Relaxed structures from a DFT study of interstitial H next to interstitial H in HfO2 (Pca21)

They can include metastable forms and reference structures, such as a clean host or a free molecule. Learned potentials proposed many of the starting structures, and made any amorphous part.

A periodic cell (H2Hf48O96, charge +2), relaxed in HSE06:
146
Lattice="-5.245 -10.0681 5.0615 -5.245 5.0341 -10.1229 5.245 -5.0341 -10.1229" pbc="T T T"
Hf -0.16 -1.166 -17.709
O -1.401 -4.851 -16.451
O -1.395 0.195 -16.453
O -0.701 -2.151 -15.902
Hf -2.472 -6.207 -15.187
Hf 0.181 -3.823 -15.217
Hf -2.455 -1.164 -15.178
O -1.27 -4.756 -13.957
O -3.849 -5.228 -13.908
O -3.84 -0.185 -13.918
O -1.21 0.198 -13.926
O -4.528 -7.891 -13.371
O -4.553 -2.864 -13.374
O 0.691 -2.886 -13.365
O -1.935 -2.141 -13.353
O -1.88 -7.167 -13.311
Hf -2.82 -8.88 -12.654
Hf -0.229 -5.997 -12.731
Hf -0.172 -1.17 -12.655
Hf -5.426 -6.202 -12.644
Hf 2.449 -3.853 -12.644
Hf -2.833 -3.821 -12.645
Hf -2.797 1.171 -12.648
O -3.998 -10.24 -11.393
O -1.343 -9.8 -11.382
O -4.049 -5.208 -11.372
O 1.171 -5.242 -11.366
O -1.424 -4.861 -11.401
O 3.827 -4.854 -11.388
O -4.022 -0.188 -11.383
O -1.4 0.197 -11.393
O -3.278 -7.879 -10.836
O -5.937 -7.201 -10.828
O -0.605 -7.155 -10.753
O -3.334 -2.861 -10.823
O 1.92 -2.873 -10.837
O -5.942 -2.171 -10.837
O -0.708 -2.163 -10.84
O -3.322 2.171 -10.829
H 0.132 -6.615 -10.432
Hf -2.439 -11.227 -10.12
Hf 0.236 -9.039 -10.059
Hf -5.071 -8.893 -10.116
Hf -2.531 -6.165 -10.079
Hf 2.825 -6.223 -10.104
Hf -5.094 -3.854 -10.1
Hf 0.173 -3.812 -10.085
Hf -2.453 -1.163 -10.122
Hf -5.063 1.169 -10.103
O -3.831 -10.259 -8.859
O 1.401 -5.243 -8.858
O -6.473 -4.854 -8.852
O -1.22 -4.853 -8.863
O 4.036 -4.851 -8.858
O -3.836 -0.191 -8.851
O -6.456 0.182 -8.851
O -1.22 0.203 -8.858
O -1.207 -9.91 -8.836
O -3.85 -5.208 -8.847
O -1.926 -12.254 -8.312
O -4.532 -7.897 -8.32
O 0.704 -7.911 -8.305
O -7.174 -7.207 -8.304
O -1.925 -7.202 -8.308
O 3.346 -7.207 -8.303
O -4.546 -2.874 -8.272
O 0.708 -2.861 -8.302
O -7.154 -2.184 -8.298
O -1.913 -2.166 -8.307
O -4.53 2.174 -8.301
Hf -0.179 -11.275 -7.553
Hf -2.788 -8.894 -7.578
Hf 2.464 -8.886 -7.573
Hf -5.432 -6.236 -7.598
Hf -0.177 -6.219 -7.563
Hf -8.053 -3.87 -7.597
Hf 2.455 -3.868 -7.584
Hf -2.779 -3.845 -7.578
Hf -5.41 -1.17 -7.575
Hf -0.169 -1.158 -7.588
Hf -2.784 1.18 -7.595
O -4.023 -5.248 -6.35
O -4.027 -10.262 -6.327
O 1.223 -10.266 -6.321
O -1.404 -9.886 -6.316
O -9.28 -5.231 -6.332
O 1.219 -5.224 -6.323
O -6.648 -4.843 -6.329
O -1.408 -4.845 -6.316
O -4.011 -0.177 -6.329
O -1.395 0.206 -6.33
O -0.712 -12.248 -5.768
O -3.327 -7.9 -5.777
O 1.922 -7.899 -5.774
O -5.948 -7.193 -5.771
O -0.71 -7.206 -5.766
O -8.569 -2.87 -5.772
O 1.916 -2.867 -5.778
O -0.719 -2.167 -5.778
O -3.317 2.186 -5.775
O -3.348 -2.869 -5.749
O -5.944 -2.159 -5.739
Hf -5.088 -3.913 -5.17
Hf 0.17 -13.936 -5.058
Hf -5.072 -8.898 -5.067
Hf 0.167 -8.903 -5.059
Hf -7.703 -6.217 -5.056
Hf 0.175 -3.855 -5.059
Hf -2.444 -1.167 -5.075
Hf -2.458 -11.24 -5.045
Hf -2.454 -6.214 -5.044
O -3.846 -10.255 -3.794
O -1.225 -9.874 -3.791
O -9.08 -5.22 -3.8
O -3.836 -5.156 -3.803
O -6.433 -4.791 -3.784
O -1.205 -4.845 -3.783
O -3.886 -0.215 -3.799
O -1.243 0.178 -3.8
O -4.53 -7.887 -3.258
O -1.916 -12.242 -3.24
O -7.158 -7.173 -3.237
O -1.927 -7.187 -3.228
O 0.686 -2.865 -3.243
O -1.983 -2.175 -3.242
O -4.635 -2.878 -3.135
H -5.363 -3.425 -2.806
Hf -2.789 -8.895 -2.523
Hf -5.404 -6.229 -2.535
Hf -0.156 -6.207 -2.528
Hf -2.709 -3.897 -2.489
Hf -0.182 -1.176 -2.53
O -4.032 -10.257 -1.266
O -1.412 -9.88 -1.26
O -3.981 -5.262 -1.271
O -1.38 -4.853 -1.25
O -3.325 -7.915 -0.699
O -5.938 -7.175 -0.717
O -3.335 -2.885 -0.679
O -0.709 -2.188 -0.73
Hf -2.459 -11.244 0.001
Hf -5.078 -8.895 0.005
Hf -2.421 -6.246 0.017
O -3.857 -10.264 1.26
O -3.829 -5.252 1.278
O -4.549 -7.912 1.824

A periodic cell (H2Hf48O96), relaxed in HSE06:
146
Lattice="-5.245 -10.0681 5.0615 -5.245 5.0341 -10.1229 5.245 -5.0341 -10.1229" pbc="T T T"
Hf -0.177 -1.186 -17.704
O -1.423 -4.837 -16.442
O -1.418 0.189 -16.448
O -0.747 -2.192 -15.879
Hf -2.444 -6.234 -15.155
Hf 0.208 -3.87 -15.174
Hf -2.462 -1.116 -15.185
H -2.796 -3.507 -14.91
H -2.232 -3.895 -14.623
O -3.878 -5.302 -13.879
O -1.101 -4.947 -13.875
O -3.843 -0.176 -13.917
O -1.216 0.213 -13.921
O -1.911 -7.24 -13.371
O -4.528 -2.862 -13.418
O 0.712 -2.858 -13.375
O -4.555 -7.928 -13.348
O -1.93 -2.109 -13.302
Hf -2.801 -8.905 -12.644
Hf -0.133 -6.252 -12.612
Hf -5.414 -6.214 -12.645
Hf -2.8 -3.865 -12.639
Hf 2.462 -3.856 -12.641
Hf -0.176 -1.173 -12.646
Hf -2.791 1.182 -12.643
O -4.041 -10.269 -11.376
O -1.414 -9.891 -11.387
O -4.031 -5.214 -11.373
O 1.219 -5.22 -11.376
O -1.411 -4.844 -11.371
O 3.839 -4.845 -11.381
O -4.031 -0.184 -11.389
O -1.404 0.199 -11.382
O -3.338 -2.854 -10.86
O -5.948 -2.176 -10.851
O -3.324 -7.899 -10.835
O -5.947 -7.203 -10.828
O -0.718 -7.222 -10.84
O 1.919 -2.866 -10.836
O -0.697 -2.166 -10.826
O -3.329 2.172 -10.833
Hf -2.452 -11.243 -10.109
Hf -5.067 -8.885 -10.115
Hf 0.167 -8.91 -10.136
Hf -2.445 -6.21 -10.103
Hf 2.794 -6.212 -10.119
Hf -5.074 -3.858 -10.11
Hf 0.165 -3.863 -10.108
Hf -2.45 -1.175 -10.126
Hf -5.076 1.175 -10.117
O -3.836 -10.251 -8.852
O -1.211 -9.885 -8.854
O -6.453 -4.841 -8.851
O -3.836 -0.19 -8.859
O -6.458 0.182 -8.862
O -1.22 0.189 -8.855
O -3.828 -5.215 -8.849
O 1.422 -5.223 -8.845
O -1.191 -4.865 -8.837
O 4.031 -4.851 -8.85
O 0.7 -7.893 -8.396
O -1.908 -12.237 -8.303
O -4.536 -7.89 -8.311
O -7.164 -7.195 -8.297
O -1.911 -7.207 -8.298
O 3.349 -7.221 -8.346
O -4.534 -2.856 -8.312
O 0.71 -2.851 -8.315
O -7.159 -2.175 -8.317
O -1.914 -2.177 -8.32
O -4.541 2.164 -8.299
Hf -0.165 -11.242 -7.579
Hf -2.797 -8.888 -7.585
Hf 2.436 -8.881 -7.616
Hf -5.416 -6.207 -7.584
Hf -0.138 -6.237 -7.56
Hf -8.036 -3.857 -7.586
Hf -2.782 -3.86 -7.581
Hf 2.443 -3.843 -7.588
Hf -5.421 -1.175 -7.588
Hf -0.171 -1.167 -7.593
Hf -2.791 1.169 -7.594
O -4.031 -10.256 -6.32
O 1.214 -10.201 -6.307
O -1.416 -9.882 -6.323
O -9.275 -5.215 -6.319
O -4.036 -5.221 -6.324
O 1.191 -5.148 -6.322
O -1.417 -4.85 -6.314
O -6.657 -4.843 -6.323
O -4.028 -0.196 -6.325
O -1.409 0.194 -6.324
O 1.76 -7.684 -6.01
O -0.701 -12.234 -5.771
O -3.343 -7.895 -5.78
O -5.952 -7.201 -5.777
O -0.755 -7.223 -5.781
O -8.58 -2.851 -5.777
O -3.327 -2.863 -5.779
O 1.92 -2.841 -5.773
O -5.958 -2.181 -5.792
O -0.706 -2.164 -5.793
O -3.329 2.171 -5.779
Hf -2.464 -11.247 -5.055
Hf -5.078 -8.893 -5.057
Hf 0.118 -8.899 -5.06
Hf -7.697 -6.208 -5.055
Hf -2.466 -6.206 -5.057
Hf -5.077 -3.864 -5.061
Hf -2.445 -1.176 -5.056
Hf 0.164 -13.931 -5.045
Hf 0.157 -3.836 -5.049
O -3.843 -10.255 -3.792
O -1.23 -9.872 -3.796
O -9.086 -5.237 -3.79
O -3.842 -5.228 -3.794
O -6.459 -4.855 -3.795
O -1.213 -4.852 -3.792
O -3.788 -0.181 -3.787
O -1.197 0.187 -3.79
O -1.917 -12.232 -3.25
O -4.525 -2.874 -3.267
O -1.9 -2.183 -3.261
O -4.541 -7.899 -3.246
O -7.163 -7.211 -3.248
O -1.915 -7.207 -3.244
O 0.713 -2.853 -3.244
Hf -2.797 -8.893 -2.521
Hf -5.418 -6.215 -2.527
Hf -0.167 -6.212 -2.529
Hf -2.783 -3.868 -2.534
Hf -0.164 -1.171 -2.521
O -4.034 -10.252 -1.262
O -1.406 -9.88 -1.264
O -4.022 -5.233 -1.269
O -1.402 -4.848 -1.266
O -3.335 -2.856 -0.753
O -3.325 -7.9 -0.712
O -5.951 -7.206 -0.713
O -0.704 -2.173 -0.726
Hf -2.449 -11.236 0.009
Hf -5.074 -8.892 0.008
Hf -2.447 -6.213 0
O -3.829 -10.249 1.271
O -3.838 -5.232 1.267
O -4.538 -7.892 1.82

A periodic cell (H2Hf48O96, charge -2), relaxed in HSE06:
146
Lattice="-5.245 -10.0681 5.0615 -5.245 5.0341 -10.1229 5.245 -5.0341 -10.1229" pbc="T T T"
Hf -0.222 -1.189 -17.666
O -1.443 -4.813 -16.467
O -1.48 0.128 -16.408
O -0.827 -2.219 -15.835
Hf -2.477 -6.175 -15.187
Hf 0.154 -3.871 -15.182
Hf -2.603 -1.281 -15.076
H -3.046 -3.351 -14.531
O -3.879 -5.359 -13.864
O -1.207 -4.867 -13.915
O -3.772 -0.019 -13.85
O -1.192 0.192 -13.881
O -1.916 -7.228 -13.4
O 0.669 -2.863 -13.369
O -4.563 -7.935 -13.332
O -2.005 -2.052 -13.134
O -4.712 -3.174 -12.816
Hf -5.419 -6.192 -12.663
Hf -0.169 -6.225 -12.656
Hf -2.812 -8.88 -12.634
Hf -2.788 -3.893 -12.621
Hf 2.441 -3.851 -12.639
Hf -0.174 -1.163 -12.612
Hf -2.744 1.225 -12.603
O -4.071 -10.282 -11.361
O -1.428 -9.919 -11.418
O 1.211 -5.244 -11.371
O -1.373 -4.862 -11.377
O 3.822 -4.846 -11.371
O -4.007 -0.207 -11.357
O -3.981 -5.312 -11.341
O -1.401 0.213 -11.341
O -0.733 -7.258 -10.925
O 1.917 -2.866 -10.857
O -3.318 -7.94 -10.815
O -5.962 -7.226 -10.837
O -0.664 -2.157 -10.767
O -5.934 -2.127 -10.755
O -3.333 2.182 -10.796
O -3.238 -2.931 -10.694
Hf 0.159 -8.926 -10.198
Hf -5.031 -3.854 -10.171
Hf -2.458 -11.24 -10.103
Hf -5.101 -8.909 -10.098
Hf -2.428 -6.23 -10.103
Hf 2.784 -6.232 -10.119
Hf 0.178 -3.881 -10.079
Hf -2.432 -1.188 -10.097
Hf -5.076 1.174 -10.115
O -1.193 -9.893 -8.893
O -6.439 -4.817 -8.877
O -6.454 0.174 -8.883
O -3.818 -10.253 -8.831
O -3.821 -5.228 -8.843
O 1.464 -5.213 -8.82
O -1.17 -4.886 -8.831
O 4.046 -4.863 -8.83
O -3.829 -0.185 -8.842
O -1.214 0.19 -8.828
O 0.712 -7.874 -8.558
O 3.38 -7.258 -8.401
O -1.912 -12.258 -8.325
O -4.553 -7.883 -8.313
O -7.158 -7.165 -8.308
O -1.897 -7.23 -8.342
O -4.547 -2.872 -8.289
O 0.717 -2.848 -8.302
O -1.911 -2.164 -8.264
O -7.184 -2.149 -8.284
O -4.551 2.165 -8.274
Hf 2.406 -8.889 -7.66
Hf -2.783 -8.875 -7.568
Hf -5.404 -6.183 -7.604
Hf -2.769 -3.882 -7.593
Hf -8.046 -3.835 -7.586
Hf -5.418 -1.187 -7.599
Hf -0.159 -1.169 -7.58
Hf -2.802 1.177 -7.581
Hf -0.182 -11.206 -7.544
Hf -0.078 -6.332 -7.5
Hf 2.452 -3.851 -7.534
O -1.518 -10.006 -6.408
O -4.075 -10.24 -6.298
O 1.203 -10.12 -6.276
O 1.659 -7.539 -6.32
O -9.277 -5.206 -6.311
O -4.042 -5.213 -6.326
O 1.131 -5.103 -6.27
O -1.432 -4.877 -6.312
O -6.66 -4.823 -6.335
O -4.043 -0.193 -6.321
O -1.418 0.204 -6.31
O -0.881 -7.373 -5.908
O -0.696 -12.259 -5.763
O -3.395 -7.881 -5.788
O -5.974 -7.193 -5.793
O -3.32 -2.863 -5.777
O -8.588 -2.832 -5.782
O 1.907 -2.799 -5.77
O -5.954 -2.148 -5.779
O -0.706 -2.144 -5.775
O -3.36 2.18 -5.771
Hf -2.458 -11.239 -5.06
Hf -5.094 -8.883 -5.052
Hf -7.697 -6.185 -5.052
Hf -2.451 -6.219 -5.075
Hf -5.076 -3.844 -5.071
Hf -2.456 -1.169 -5.061
Hf 0.161 -13.932 -5.025
Hf 0.16 -3.804 -5.006
Hf 0.337 -8.687 -4.837
H 0.678 -6.866 -4.379
O -1.22 -9.861 -3.85
O -3.837 -10.251 -3.787
O -9.075 -5.234 -3.773
O -3.835 -5.229 -3.811
O -6.45 -4.852 -3.81
O -1.193 -4.869 -3.805
O -3.835 -0.184 -3.788
O -1.218 0.192 -3.789
O -7.155 -7.219 -3.261
O -1.874 -7.217 -3.272
O -4.527 -2.868 -3.274
O -1.899 -2.184 -3.28
O -1.91 -12.242 -3.245
O -4.52 -7.891 -3.246
O 0.722 -2.799 -3.21
Hf -2.767 -3.877 -2.561
Hf -2.772 -8.9 -2.548
Hf -5.419 -6.217 -2.546
Hf -0.109 -6.243 -2.523
Hf -0.174 -1.149 -2.515
O -4.031 -10.231 -1.261
O -1.398 -9.889 -1.284
O -4.011 -5.252 -1.295
O -1.379 -4.862 -1.299
O -3.308 -2.879 -0.795
O -3.307 -7.901 -0.717
O -5.954 -7.211 -0.734
O -0.699 -2.175 -0.74
Hf -2.44 -11.215 0.006
Hf -5.074 -8.875 0.016
Hf -2.437 -6.212 -0.006
O -3.829 -10.23 1.272
O -3.85 -5.249 1.259
O -4.554 -7.885 1.823

A periodic cell (H2Hf48O96, charge +2), relaxed in DD-r2SCAN (21.2% exact exchange):
146
Lattice="-5.2256 -10.0338 5.043 -5.2256 5.0169 -10.086 5.2256 -5.0169 -10.086" pbc="T T T"
Hf -0.159 -1.16 -17.647
O -1.387 -4.829 -16.393
O -1.381 0.2 -16.396
O -0.691 -2.136 -15.835
Hf 0.18 -3.813 -15.164
Hf -2.462 -6.184 -15.133
Hf -2.446 -1.158 -15.126
O -3.84 -5.215 -13.86
O -1.27 -4.737 -13.907
O -3.832 -0.19 -13.87
O -1.212 0.203 -13.878
O -4.517 -7.871 -13.313
O -1.877 -7.138 -13.254
O -4.541 -2.862 -13.315
O 0.682 -2.884 -13.306
O -1.932 -2.128 -13.295
Hf -0.225 -5.978 -12.685
Hf -2.809 -8.853 -12.611
Hf -5.404 -6.179 -12.601
Hf -2.82 -3.811 -12.6
Hf 2.442 -3.842 -12.601
Hf -0.169 -1.164 -12.612
Hf -2.785 1.165 -12.605
O -3.975 -10.212 -11.355
O -1.408 -4.838 -11.36
O -1.386 0.202 -11.355
O -1.33 -9.762 -11.348
O -4.025 -5.196 -11.334
O 1.178 -5.229 -11.33
O 3.823 -4.83 -11.35
O -3.999 -0.193 -11.345
O -3.26 -7.861 -10.788
O -5.907 -7.169 -10.779
O -3.313 -2.86 -10.773
O 1.92 -2.87 -10.788
O -5.912 -2.156 -10.787
O -0.698 -2.148 -10.791
O -3.303 2.156 -10.779
O -0.601 -7.128 -10.709
H 0.132 -6.593 -10.381
Hf -2.431 -11.188 -10.087
Hf -5.052 -8.865 -10.082
Hf 2.814 -6.197 -10.071
Hf -5.075 -3.843 -10.066
Hf 0.172 -3.801 -10.052
Hf -2.443 -1.157 -10.087
Hf -5.044 1.164 -10.069
Hf 0.234 -9.009 -10.025
Hf -2.522 -6.144 -10.046
O -3.824 -10.23 -8.831
O -1.21 -9.87 -8.808
O -3.843 -5.197 -8.818
O 1.387 -5.233 -8.83
O -6.456 -4.832 -8.824
O -1.222 -4.832 -8.833
O 4.013 -4.827 -8.829
O -3.829 -0.196 -8.822
O -6.44 0.187 -8.821
O -1.221 0.207 -8.829
O -1.924 -12.204 -8.273
O -4.521 -7.878 -8.279
O 0.696 -7.892 -8.267
O -7.153 -7.175 -8.264
O -1.922 -7.171 -8.269
O 3.327 -7.175 -8.264
O 0.699 -2.86 -8.263
O -7.133 -2.168 -8.258
O -1.912 -2.151 -8.267
O -4.519 2.159 -8.26
O -4.535 -2.873 -8.231
Hf -2.776 -8.867 -7.553
Hf -5.41 -6.212 -7.573
Hf -8.021 -3.859 -7.572
Hf 2.447 -3.856 -7.56
Hf -2.767 -3.834 -7.554
Hf -5.389 -1.164 -7.55
Hf -0.166 -1.153 -7.563
Hf -2.773 1.174 -7.57
Hf -0.176 -11.233 -7.529
Hf 2.456 -8.858 -7.549
Hf -0.175 -6.196 -7.536
O -4.004 -10.233 -6.308
O 1.226 -10.236 -6.301
O -1.391 -9.846 -6.297
O -9.237 -5.219 -6.312
O -4 -5.234 -6.329
O 1.223 -5.212 -6.304
O -6.616 -4.822 -6.311
O -1.395 -4.823 -6.296
O -3.989 -0.182 -6.31
O -1.382 0.211 -6.311
O -0.701 -12.198 -5.738
O -3.307 -7.88 -5.746
O 1.921 -7.878 -5.744
O -5.918 -7.161 -5.74
O -0.7 -7.174 -5.734
O -8.529 -2.868 -5.741
O -3.327 -2.867 -5.719
O 1.917 -2.865 -5.748
O -0.708 -2.152 -5.747
O -5.914 -2.144 -5.707
O -3.298 2.17 -5.744
Hf -5.068 -3.899 -5.151
Hf -5.053 -8.87 -5.051
Hf -2.435 -1.161 -5.059
Hf 0.17 -13.89 -5.043
Hf -2.448 -11.199 -5.03
Hf 0.167 -8.875 -5.043
Hf -7.675 -6.193 -5.041
Hf -2.446 -6.19 -5.028
Hf 0.175 -3.843 -5.043
O -3.838 -10.225 -3.784
O -1.226 -9.835 -3.78
O -9.054 -5.208 -3.79
O -3.83 -5.143 -3.791
O -6.418 -4.772 -3.776
O -1.207 -4.823 -3.773
O -3.876 -0.218 -3.791
O -1.244 0.184 -3.789
O -1.915 -12.192 -3.218
O -4.519 -7.868 -3.237
O -1.926 -7.154 -3.206
O -7.138 -7.142 -3.215
O 0.679 -2.863 -3.222
O -1.98 -2.159 -3.22
O -4.618 -2.872 -3.117
H -5.342 -3.414 -2.784
Hf -2.777 -8.867 -2.516
Hf -5.383 -6.206 -2.529
Hf -0.154 -6.184 -2.522
Hf -2.698 -3.884 -2.483
Hf -0.179 -1.17 -2.525
O -4.008 -10.227 -1.264
O -1.398 -9.84 -1.259
O -3.96 -5.247 -1.269
O -1.368 -4.83 -1.249
O -3.306 -7.895 -0.687
O -5.908 -7.143 -0.705
O -3.319 -2.88 -0.669
O -0.7 -2.173 -0.718
Hf -2.449 -11.204 -0.001
Hf -5.06 -8.867 0.002
Hf -2.413 -6.222 0.014
O -3.849 -10.235 1.251
O -3.822 -5.241 1.271
O -4.538 -7.893 1.827

A periodic cell (H2Hf48O96), relaxed in DD-r2SCAN (21.2% exact exchange):
146
Lattice="-5.2256 -10.0338 5.043 -5.2256 5.0169 -10.086 5.2256 -5.0169 -10.086" pbc="T T T"
Hf -0.178 -1.18 -17.641
O -1.412 -4.813 -16.382
O -1.408 0.192 -16.389
O -0.744 -2.179 -15.81
Hf -2.437 -6.211 -15.101
Hf 0.203 -3.86 -15.119
Hf -2.458 -1.111 -15.131
H -2.786 -3.49 -14.854
H -2.226 -3.87 -14.572
O -3.838 -0.181 -13.868
O -1.221 0.217 -13.871
O -3.869 -5.284 -13.832
O -1.106 -4.925 -13.824
O -4.516 -2.858 -13.36
O -4.546 -7.906 -13.289
O -1.912 -7.209 -13.311
O 0.701 -2.856 -13.315
O -1.931 -2.095 -13.241
Hf -2.792 -8.877 -12.599
Hf -5.395 -6.19 -12.6
Hf -0.134 -6.228 -12.567
Hf -2.787 -3.854 -12.591
Hf 2.451 -3.845 -12.596
Hf -0.175 -1.167 -12.601
Hf -2.782 1.176 -12.598
O -4.022 -10.24 -11.336
O -1.404 -9.853 -11.348
O -4.01 -5.202 -11.334
O 1.219 -5.207 -11.335
O -1.4 -4.823 -11.329
O 3.831 -4.823 -11.341
O -4.01 -0.189 -11.349
O -1.392 0.204 -11.342
O -3.308 -7.88 -10.784
O -5.921 -7.172 -10.778
O -0.712 -7.192 -10.792
O -3.321 -2.853 -10.808
O 1.917 -2.863 -10.785
O -5.921 -2.162 -10.801
O -0.689 -2.152 -10.776
O -3.312 2.157 -10.782
Hf -2.446 -11.203 -10.073
Hf -5.052 -8.858 -10.079
Hf 0.163 -8.883 -10.102
Hf -2.438 -6.188 -10.066
Hf 2.781 -6.189 -10.083
Hf 0.163 -3.852 -10.07
Hf -5.057 -3.848 -10.074
Hf -2.443 -1.169 -10.09
Hf -5.06 1.169 -10.081
O -3.832 -10.222 -8.821
O -1.217 -9.846 -8.824
O -3.823 -5.204 -8.818
O 1.409 -5.211 -8.813
O -6.439 -4.819 -8.82
O -1.194 -4.844 -8.804
O 4.007 -4.828 -8.819
O -3.831 -0.195 -8.828
O -6.444 0.186 -8.831
O -1.224 0.194 -8.825
O 0.689 -7.874 -8.361
O -1.91 -12.188 -8.262
O -4.528 -7.871 -8.27
O -7.145 -7.163 -8.256
O -1.911 -7.176 -8.256
O 3.33 -7.19 -8.308
O -4.525 -2.854 -8.27
O 0.7 -2.848 -8.274
O -7.141 -2.16 -8.276
O -1.914 -2.163 -8.279
O -4.533 2.15 -8.258
Hf -0.165 -11.202 -7.552
Hf -2.787 -8.86 -7.559
Hf 2.425 -8.853 -7.592
Hf -5.397 -6.184 -7.557
Hf -2.772 -3.85 -7.554
Hf -8.008 -3.846 -7.559
Hf 2.434 -3.831 -7.561
Hf -5.402 -1.169 -7.561
Hf -0.171 -1.161 -7.567
Hf -2.782 1.164 -7.567
Hf -0.136 -6.217 -7.53
O -4.01 -10.227 -6.299
O 1.217 -10.172 -6.285
O -1.404 -9.843 -6.302
O -9.235 -5.203 -6.298
O -4.015 -5.208 -6.302
O 1.191 -5.131 -6.299
O -6.627 -4.821 -6.302
O -1.406 -4.828 -6.292
O -4.008 -0.201 -6.302
O -1.398 0.199 -6.303
O 1.748 -7.656 -5.992
O -5.931 -2.165 -5.761
O -0.699 -2.149 -5.762
O -0.693 -12.184 -5.739
O -3.326 -7.876 -5.748
O -5.925 -7.169 -5.744
O -0.751 -7.192 -5.747
O -3.31 -2.861 -5.747
O -8.544 -2.849 -5.745
O 1.917 -2.838 -5.74
O -3.314 2.156 -5.747
Hf 0.161 -13.885 -5.027
Hf -2.457 -11.206 -5.038
Hf -5.061 -8.865 -5.04
Hf 0.118 -8.869 -5.042
Hf -7.671 -6.185 -5.038
Hf -2.46 -6.183 -5.04
Hf -5.061 -3.852 -5.044
Hf 0.153 -3.824 -5.031
Hf -2.439 -1.17 -5.038
O -3.837 -10.225 -3.781
O -1.233 -9.832 -3.784
O -9.063 -5.224 -3.778
O -3.838 -5.216 -3.782
O -6.445 -4.833 -3.783
O -1.218 -4.831 -3.779
O -3.784 -0.187 -3.774
O -1.203 0.192 -3.777
O -1.918 -12.182 -3.227
O -4.532 -7.88 -3.222
O -7.144 -7.179 -3.225
O -1.916 -7.175 -3.22
O -4.517 -2.872 -3.245
O 0.702 -2.851 -3.221
O -1.901 -2.169 -3.239
Hf -2.787 -8.865 -2.513
Hf -5.399 -6.192 -2.519
Hf -0.167 -6.188 -2.521
Hf -2.774 -3.857 -2.526
Hf -0.165 -1.165 -2.513
O -4.013 -10.223 -1.259
O -1.395 -9.84 -1.261
O -4.002 -5.222 -1.267
O -1.391 -4.826 -1.263
O -3.309 -7.881 -0.698
O -5.924 -7.174 -0.699
O -3.318 -2.854 -0.741
O -0.696 -2.158 -0.713
Hf -2.443 -11.195 0.008
Hf -5.058 -8.864 0.007
Hf -2.44 -6.191 -0.001
O -3.824 -10.22 1.265
O -3.833 -5.221 1.26
O -4.529 -7.873 1.825
